Relaxed structures: P63/mcm Ti5Si3(10-10) on Pbcn Mo2C(010)

2 cells of Ti5Si3(10-10) on 3 of Mo2C(010), with [0001] along [001]; the film is strained by +2.0% and −4.8% in the plane and +1.6% along its normal. The learned potential PET-MAD placed the film on the substrate, for up to three pairs of terminations. DFT then relaxed up to 6 Å on each side of the interface, with the rest of the substrate held and the rest of the film rigid, and the same atoms of each slab alone.

The interface (24 C, 48 Mo, 24 Si and 40 Ti atoms), relaxed in r2SCAN+rVV10:
136
Lattice="0 5.2073 0 -14.1628 0 0 0 0 38.4" pbc="T T F"
C -11.804 3.9 7.424
C -7.083 3.9 7.424
C -2.362 3.9 7.424
Mo -10.554 0.239 7.757
Mo -5.833 0.239 7.757
Mo -1.112 0.239 7.757
Mo -13.056 2.352 7.759
Mo -8.335 2.352 7.759
Mo -3.614 2.352 7.759
C -11.803 1.297 8.954
C -7.082 1.297 8.954
C -2.361 1.297 8.954
Mo -10.54 3.008 8.971
Mo -5.819 3.008 8.971
Mo -1.098 3.008 8.971
Mo -13.065 4.793 8.97
Mo -8.344 4.793 8.97
Mo -3.623 4.793 8.97
Mo -10.654 0.425 10.547
Mo -5.933 0.425 10.547
Mo -1.212 0.425 10.547
Mo -12.952 2.175 10.546
Mo -8.231 2.175 10.546
Mo -3.511 2.175 10.546
C -9.442 3.903 10.555
C -4.721 3.903 10.555
C 0 3.903 10.555
C -9.442 1.301 12.014
C -4.721 1.301 12.014
C 0 1.301 12.014
Mo -10.65 3.016 12.012
Mo -5.929 3.016 12.012
Mo -1.208 3.016 12.012
Mo -12.957 4.793 12.015
Mo -8.236 4.793 12.015
Mo -3.515 4.793 12.015
Mo -5.88 0.393 13.544
C -7.092 3.894 13.54
Mo -1.141 0.399 13.564
Mo -10.602 0.464 13.584
Mo -13.022 2.231 13.569
Mo -8.293 2.179 13.558
Mo -3.567 2.159 13.568
C -11.798 3.938 13.56
C -2.354 3.886 13.559
Mo -5.861 2.954 14.954
Mo -1.13 3.006 15.03
Mo -10.613 3.067 15.042
Mo -3.558 4.727 15.027
Mo -8.329 4.807 14.97
Mo -13.016 4.866 15.013
C -7.093 1.272 15.051
C -2.349 1.266 15.052
C -11.826 1.374 15.091
Mo -5.926 0.233 16.536
Mo -1.178 0.503 16.628
Mo -10.614 0.562 16.631
Mo -3.588 1.987 16.579
Mo -8.273 2.243 16.564
C -4.758 3.709 16.559
C -14.125 4.023 16.6
C -9.444 4.005 16.57
Mo -12.961 2.316 16.658
Mo -1.325 3.03 17.837
Mo -5.999 2.658 17.914
Mo -8.145 4.948 17.892
Mo -10.61 3.169 18.022
Mo -3.505 4.564 17.974
Mo -12.932 5.147 17.954
C -4.808 0.945 18.109
C -9.381 1.427 18.203
C -0.07 1.52 18.343
Ti -10.824 0.838 19.626
Ti -3.725 1.745 19.638
Ti -12.857 3.215 19.596
Ti -5.739 4.53 19.635
Ti -1.195 0.1 19.698
Ti -8.287 2.636 19.666
Ti -8.333 0.051 20.397
Ti -1.189 2.628 20.351
Si -6.112 1.801 20.544
Si -13.131 0.819 20.556
Si -10.479 3.598 20.56
Si -3.355 4.269 20.55
Si -2.565 1.169 21.925
Si -9.672 1.539 21.93
Si -6.892 3.801 21.924
Si -13.968 4.088 21.924
Ti -4.844 0.16 22.313
Ti -11.934 2.527 22.349
Ti -4.619 2.751 22.349
Ti -11.684 5.136 22.382
Ti -0.257 1.377 22.806
Ti -7.368 1.309 22.857
Ti -2.101 3.919 22.858
Ti -9.195 3.988 22.86
Si -12.555 1.295 24.501
Ti -9.92 1.324 24.506
Si -5.462 1.375 24.493
Ti -2.83 1.351 24.502
Ti -13.717 3.928 24.506
Si -11.088 3.885 24.509
Ti -6.631 3.943 24.502
Si -4.005 4.002 24.496
Ti -7.355 1.333 26.166
Ti -0.274 1.333 26.166
Ti -9.198 3.947 26.165
Ti -2.116 3.947 26.165
Ti -11.816 0.037 26.645
Ti -4.735 0.037 26.645
Ti -11.818 2.641 26.643
Ti -4.736 2.641 26.643
Si -9.652 1.342 27.076
Si -2.571 1.342 27.076
Si -13.98 3.941 27.076
Si -6.899 3.941 27.076
Si -13.18 1.339 28.446
Si -6.098 1.339 28.446
Si -10.452 3.941 28.446
Si -3.371 3.941 28.446
Ti -8.275 0.035 28.891
Ti -1.194 0.035 28.891
Ti -8.275 2.64 28.891
Ti -1.193 2.64 28.891
Ti -10.893 1.337 29.421
Ti -3.811 1.337 29.421
Ti -12.74 3.942 29.42
Ti -5.659 3.942 29.42
Ti -13.522 1.339 30.9
Ti -6.441 1.339 30.9
Ti -10.107 3.945 30.899
Ti -3.025 3.945 30.899
Si -9.012 1.343 31.06
Si -1.931 1.343 31.06
Si -7.539 3.939 31.061
Si -0.457 3.939 31.061

The strained slab of P63/mcm Ti5Si3(10-10) alone (24 Si and 40 Ti atoms), relaxed in r2SCAN+rVV10:
64
Lattice="0 5.2073 0 -14.1628 0 0 0 0 25.6" pbc="T T F"
Ti -10.862 1.365 7.128
Ti -3.78 1.359 7.128
Ti -12.893 3.965 7.129
Ti -5.812 3.962 7.129
Ti -8.338 0.06 7.582
Ti -1.256 0.06 7.59
Ti -8.336 2.664 7.589
Ti -1.254 2.664 7.582
Si -13.23 1.362 7.832
Si -6.149 1.358 7.832
Si -10.525 3.968 7.834
Si -3.444 3.962 7.834
Si -9.695 1.359 9.377
Si -2.614 1.367 9.377
Si -14.061 3.964 9.377
Si -6.979 3.971 9.377
Ti -11.879 0.06 9.709
Ti -4.794 0.061 9.709
Ti -11.877 2.663 9.709
Ti -4.799 2.664 9.71
Ti -7.4 1.365 10.24
Ti -0.319 1.361 10.24
Ti -9.274 3.964 10.241
Ti -2.193 3.969 10.241
Si -12.606 1.361 11.889
Ti -10.006 1.361 11.903
Si -5.524 1.361 11.889
Ti -2.924 1.364 11.903
Ti -13.75 3.965 11.903
Si -11.15 3.966 11.889
Ti -6.669 3.966 11.903
Si -4.069 3.967 11.889
Ti -7.416 1.356 13.556
Ti -0.335 1.356 13.556
Ti -9.259 3.97 13.556
Ti -2.177 3.97 13.556
Ti -11.877 0.061 14.035
Ti -4.796 0.061 14.035
Ti -11.879 2.664 14.033
Ti -4.798 2.664 14.033
Si -9.713 1.365 14.467
Si -2.632 1.365 14.467
Si -14.041 3.964 14.466
Si -6.96 3.964 14.466
Si -13.241 1.362 15.836
Si -6.159 1.362 15.836
Si -10.513 3.964 15.836
Si -3.432 3.964 15.836
Ti -8.336 0.059 16.281
Ti -1.255 0.059 16.281
Ti -8.336 2.663 16.281
Ti -1.254 2.663 16.281
Ti -10.954 1.36 16.811
Ti -3.873 1.36 16.811
Ti -12.801 3.965 16.81
Ti -5.72 3.965 16.81
Ti -13.584 1.362 18.291
Ti -6.502 1.362 18.291
Ti -10.168 3.968 18.289
Ti -3.086 3.968 18.289
Si -9.073 1.366 18.451
Si -1.992 1.366 18.451
Si -7.6 3.963 18.451
Si -0.518 3.963 18.451

The interface (24 C, 48 Mo, 24 Si and 40 Ti atoms), relaxed in r2SCAN+rVV10:
136
Lattice="0 5.2073 0 -14.1628 0 0 0 0 38.4" pbc="T T F"
C -11.803 1.304 7.423
C -7.083 1.304 7.423
C -2.362 1.304 7.423
Mo -10.823 3.021 7.645
Mo -6.102 3.021 7.645
Mo -1.382 3.021 7.645
Mo -12.772 4.79 7.646
Mo -8.051 4.79 7.646
Mo -3.33 4.79 7.646
Mo -10.652 0.409 9.017
Mo -5.931 0.409 9.017
Mo -1.21 0.409 9.017
Mo -12.954 2.192 9.018
Mo -8.233 2.192 9.018
Mo -3.513 2.192 9.018
C -14.161 3.905 8.953
C -9.44 3.905 8.953
C -4.719 3.905 8.953
C -9.443 1.301 10.499
C -4.722 1.301 10.499
C -0.001 1.301 10.499
Mo -10.64 3.012 10.472
Mo -5.919 3.012 10.472
Mo -1.198 3.012 10.472
Mo -12.967 4.797 10.474
Mo -8.246 4.797 10.474
Mo -3.526 4.797 10.474
Mo -10.597 0.409 12.017
Mo -5.876 0.409 12.017
Mo -1.155 0.409 12.017
Mo -13.008 2.193 12.018
Mo -8.287 2.193 12.018
Mo -3.566 2.193 12.018
C -11.802 3.904 12.01
C -7.081 3.904 12.01
C -2.36 3.904 12.01
C -11.803 1.291 13.504
C -7.095 1.294 13.491
C -2.351 1.313 13.486
Mo -10.597 2.995 13.485
Mo -5.887 3.017 13.495
Mo -1.155 3.036 13.502
Mo -12.993 4.785 13.505
Mo -8.28 4.762 13.515
Mo -3.577 4.822 13.466
Mo -10.661 0.333 15.041
Mo -1.204 0.437 15.03
Mo -5.918 0.451 15.037
Mo -12.934 2.22 15.044
Mo -3.508 2.25 15.011
C -9.48 3.826 15.049
C -4.712 3.946 15.014
Mo -8.263 2.115 15.055
C -14.151 3.929 15.053
C -9.461 1.198 16.54
C -0.004 1.338 16.452
C -4.677 1.382 16.517
Mo -5.943 3.031 16.472
Mo -1.239 3.113 16.528
Mo -8.266 4.666 16.542
Mo -3.482 4.908 16.456
Mo -10.674 2.9 16.581
Mo -12.937 4.784 16.568
Mo -5.931 0.371 17.895
Mo -10.538 0.076 18.001
Mo -1.202 0.644 17.981
Mo -8.138 1.99 17.983
Mo -13.076 2.222 17.993
Mo -3.636 2.546 17.978
C -7.048 3.81 18.098
C -2.422 4.209 18.085
C -11.828 3.731 18.324
Ti -12.918 0.007 19.61
Ti -3.332 0.675 19.614
Ti -10.416 2.108 19.551
Ti -5.844 2.816 19.609
Ti -1.236 3.499 19.577
Ti -8.396 4.445 19.573
Ti -5.93 0.188 20.425
Si -0.904 1.037 20.506
Si -8.039 1.756 20.544
Ti -12.843 2.752 20.478
Si -3.625 3.465 20.543
Si -10.697 4.501 20.563
Si -11.499 1.236 21.934
Si -4.423 1.552 21.932
Si -7.221 3.816 21.901
Si -0.128 4.194 21.917
Ti -2.142 2.586 22.343
Ti -9.498 2.828 22.321
Ti -2.389 5.185 22.317
Ti -9.216 0.219 22.361
Ti -13.817 1.424 22.843
Ti -11.984 3.99 22.848
Ti -4.893 4.054 22.803
Ti -6.735 1.39 22.857
Ti -11.254 1.419 24.508
Ti -4.175 1.401 24.501
Si -1.548 1.352 24.493
Si -8.633 1.472 24.496
Ti -7.454 4.028 24.494
Si -3.014 3.967 24.482
Ti -0.382 4.003 24.497
Si -10.086 4.054 24.494
Ti -13.823 1.415 26.159
Ti -6.741 1.415 26.159
Ti -11.98 4.008 26.159
Ti -4.899 4.008 26.159
Ti -9.361 0.109 26.636
Ti -2.28 0.109 26.636
Ti -9.36 2.713 26.638
Ti -2.279 2.713 26.638
Si -11.524 1.409 27.069
Si -4.442 1.409 27.069
Si -7.196 4.018 27.07
Si -0.115 4.018 27.07
Si -7.995 1.409 28.439
Si -0.914 1.409 28.439
Si -10.723 4.014 28.439
Si -3.642 4.014 28.439
Ti -12.9 0.108 28.884
Ti -5.818 0.108 28.884
Ti -12.9 2.711 28.884
Ti -5.819 2.711 28.884
Ti -10.284 1.41 29.413
Ti -3.203 1.41 29.413
Ti -8.437 4.012 29.414
Ti -1.355 4.012 29.414
Ti -7.65 1.413 30.892
Ti -0.569 1.413 30.892
Ti -11.066 4.014 30.893
Ti -3.985 4.014 30.893
Si -12.164 1.408 31.054
Si -5.082 1.408 31.054
Si -13.637 4.018 31.054
Si -6.556 4.018 31.054

The interface (24 C, 48 Mo, 24 Si and 40 Ti atoms), relaxed in r2SCAN+rVV10:
136
Lattice="0 5.2073 0 -14.1628 0 0 0 0 38.4" pbc="T T F"
C -11.804 3.9 7.308
C -7.083 3.9 7.308
C -2.362 3.9 7.308
Mo -10.554 0.239 7.641
Mo -5.833 0.239 7.641
Mo -1.112 0.239 7.641
Mo -13.056 2.352 7.643
Mo -8.335 2.352 7.643
Mo -3.614 2.352 7.643
C -11.803 1.297 8.838
C -7.082 1.297 8.838
C -2.361 1.297 8.838
Mo -10.54 3.008 8.855
Mo -5.819 3.008 8.855
Mo -1.098 3.008 8.855
Mo -13.065 4.793 8.854
Mo -8.344 4.793 8.854
Mo -3.623 4.793 8.854
Mo -10.654 0.425 10.431
Mo -5.933 0.425 10.431
Mo -1.212 0.425 10.431
Mo -12.952 2.175 10.43
Mo -8.231 2.175 10.43
Mo -3.511 2.175 10.43
C -9.442 3.903 10.439
C -4.721 3.903 10.439
C 0 3.903 10.439
C -9.442 1.301 11.899
C -4.721 1.301 11.899
C 0 1.301 11.899
Mo -10.65 3.016 11.896
Mo -5.929 3.016 11.896
Mo -1.208 3.016 11.896
Mo -12.957 4.793 11.899
Mo -8.236 4.793 11.899
Mo -3.515 4.793 11.899
Mo -10.595 0.417 13.442
Mo -3.571 2.203 13.441
C -11.806 3.909 13.428
C -7.084 3.894 13.437
C -2.356 3.921 13.435
Mo -5.857 0.402 13.456
Mo -1.146 0.44 13.472
Mo -13.024 2.199 13.451
Mo -8.293 2.159 13.452
Mo -10.567 2.989 14.838
C -11.794 1.302 14.942
C -7.086 1.278 14.934
Mo -5.849 2.994 14.872
Mo -1.155 3.053 14.905
Mo -13.023 4.819 14.879
Mo -8.316 4.771 14.868
Mo -3.554 4.807 14.921
C -2.359 1.325 14.953
Mo -13 2.246 16.436
C -9.443 3.833 16.422
C -4.747 3.883 16.448
Mo -10.631 0.403 16.491
Mo -5.894 0.421 16.454
Mo -1.16 0.556 16.513
Mo -8.268 2.046 16.498
Mo -3.518 2.186 16.486
C -14.141 4.006 16.456
Mo -10.766 2.9 17.699
Mo -6.025 2.897 17.769
Mo -1.224 3.142 17.839
Mo -8.149 4.663 17.774
Mo -12.895 4.982 17.825
Mo -3.525 4.826 17.883
C -4.681 1.315 18.052
C -9.424 1.263 18.189
C -13.898 1.643 18.31
Si -0.926 0.499 19.262
Si -7.776 1.406 19.376
Ti -3.113 2.094 19.486
Si -12.128 3.605 19.708
Ti -10.075 5.102 19.706
Si -5.022 3.744 19.77
Ti -5.438 1.02 20.105
Ti -9.923 2.451 20.089
Ti -12.68 1.002 20.326
Ti -0.333 3.206 20.267
Ti -7.404 3.901 20.376
Ti -2.831 4.692 20.351
Ti -0.97 0.769 22.023
Si -3.699 1.107 22.045
Ti -8.088 1.192 22.041
Si -10.764 0.962 22.05
Si -2.147 3.161 22.086
Si -9.26 3.891 22.069
Ti -4.833 3.536 22.167
Ti -11.904 3.649 22.154
Ti -12.634 0.993 23.741
Ti -5.562 0.956 23.731
Ti -7.395 3.619 23.737
Ti -0.298 3.561 23.738
Ti -9.998 2.334 24.147
Ti -2.913 4.832 24.079
Ti -10.035 4.933 24.246
Ti -2.954 2.236 24.266
Si -7.849 0.983 24.643
Si -0.768 0.983 24.643
Si -12.186 3.585 24.642
Si -5.105 3.585 24.642
Si -11.391 0.982 26.045
Si -4.31 0.982 26.045
Si -8.646 3.583 26.045
Si -1.565 3.583 26.045
Ti -13.56 2.282 26.454
Ti -6.478 2.282 26.454
Ti -13.558 4.886 26.45
Ti -6.476 4.886 26.45
Ti -9.1 0.977 26.944
Ti -2.018 0.977 26.944
Ti -10.939 3.583 26.942
Ti -3.857 3.583 26.942
Ti -11.637 0.982 28.572
Si -7.218 0.98 28.607
Ti -4.556 0.982 28.572
Si -0.137 0.98 28.607
Si -12.818 3.589 28.607
Ti -8.4 3.583 28.574
Si -5.737 3.589 28.607
Ti -1.319 3.583 28.574
Ti -9.084 0.991 30.315
Ti -2.003 0.991 30.315
Ti -10.953 3.592 30.315
Ti -3.872 3.592 30.315
Ti -13.56 2.287 30.736
Ti -6.479 2.287 30.736
Ti -13.554 4.892 30.741
Ti -6.472 4.892 30.741
Si -11.425 0.994 31.162
Si -4.344 0.994 31.162
Si -8.608 3.598 31.166
Si -1.526 3.598 31.166

The strained slab of P63/mcm Ti5Si3(10-10) alone (24 Si and 40 Ti atoms), relaxed in r2SCAN+rVV10:
64
Lattice="0 5.2073 0 -14.1628 0 0 0 0 25.6" pbc="T T F"
Si -7.874 0.954 6.949
Si -0.792 0.952 6.949
Si -12.174 3.558 6.948
Si -5.092 3.557 6.948
Ti -10.025 2.254 7.384
Ti -2.944 2.253 7.382
Ti -10.022 4.856 7.384
Ti -2.941 4.856 7.386
Ti -12.628 0.952 7.822
Ti -5.547 0.952 7.823
Ti -7.418 3.557 7.822
Ti -0.337 3.556 7.821
Ti -8.111 0.949 9.546
Ti -1.029 0.949 9.546
Si -10.767 0.95 9.514
Si -3.685 0.952 9.514
Ti -11.935 3.553 9.545
Si -9.279 3.554 9.514
Ti -4.853 3.553 9.545
Si -2.197 3.551 9.514
Ti -12.636 0.95 11.201
Ti -5.554 0.949 11.201
Ti -7.41 3.553 11.201
Ti -0.328 3.553 11.201
Ti -10.023 2.251 11.668
Ti -2.941 2.251 11.668
Ti -10.023 4.855 11.669
Ti -2.941 4.855 11.668
Si -7.854 0.951 12.1
Si -0.773 0.951 12.1
Si -12.191 3.553 12.099
Si -5.109 3.553 12.099
Si -11.396 0.95 13.502
Si -4.314 0.95 13.502
Si -8.65 3.551 13.503
Si -1.569 3.551 13.503
Ti -13.564 2.25 13.912
Ti -6.483 2.25 13.912
Ti -13.562 4.854 13.908
Ti -6.481 4.854 13.908
Ti -9.104 0.945 14.401
Ti -2.023 0.945 14.401
Ti -10.943 3.551 14.4
Ti -3.862 3.551 14.4
Ti -11.642 0.95 16.029
Ti -4.56 0.95 16.029
Ti -8.405 3.551 16.031
Ti -1.323 3.551 16.031
Si -7.223 0.949 16.064
Si -0.141 0.949 16.064
Si -12.823 3.557 16.064
Si -5.741 3.557 16.064
Ti -9.089 0.959 17.773
Ti -2.007 0.959 17.773
Ti -10.958 3.56 17.772
Ti -3.876 3.56 17.772
Ti -13.565 2.255 18.193
Ti -6.483 2.255 18.193
Ti -13.558 4.86 18.198
Ti -6.477 4.86 18.198
Si -11.43 0.962 18.619
Si -4.348 0.962 18.619
Si -8.612 3.566 18.623
Si -1.531 3.566 18.623
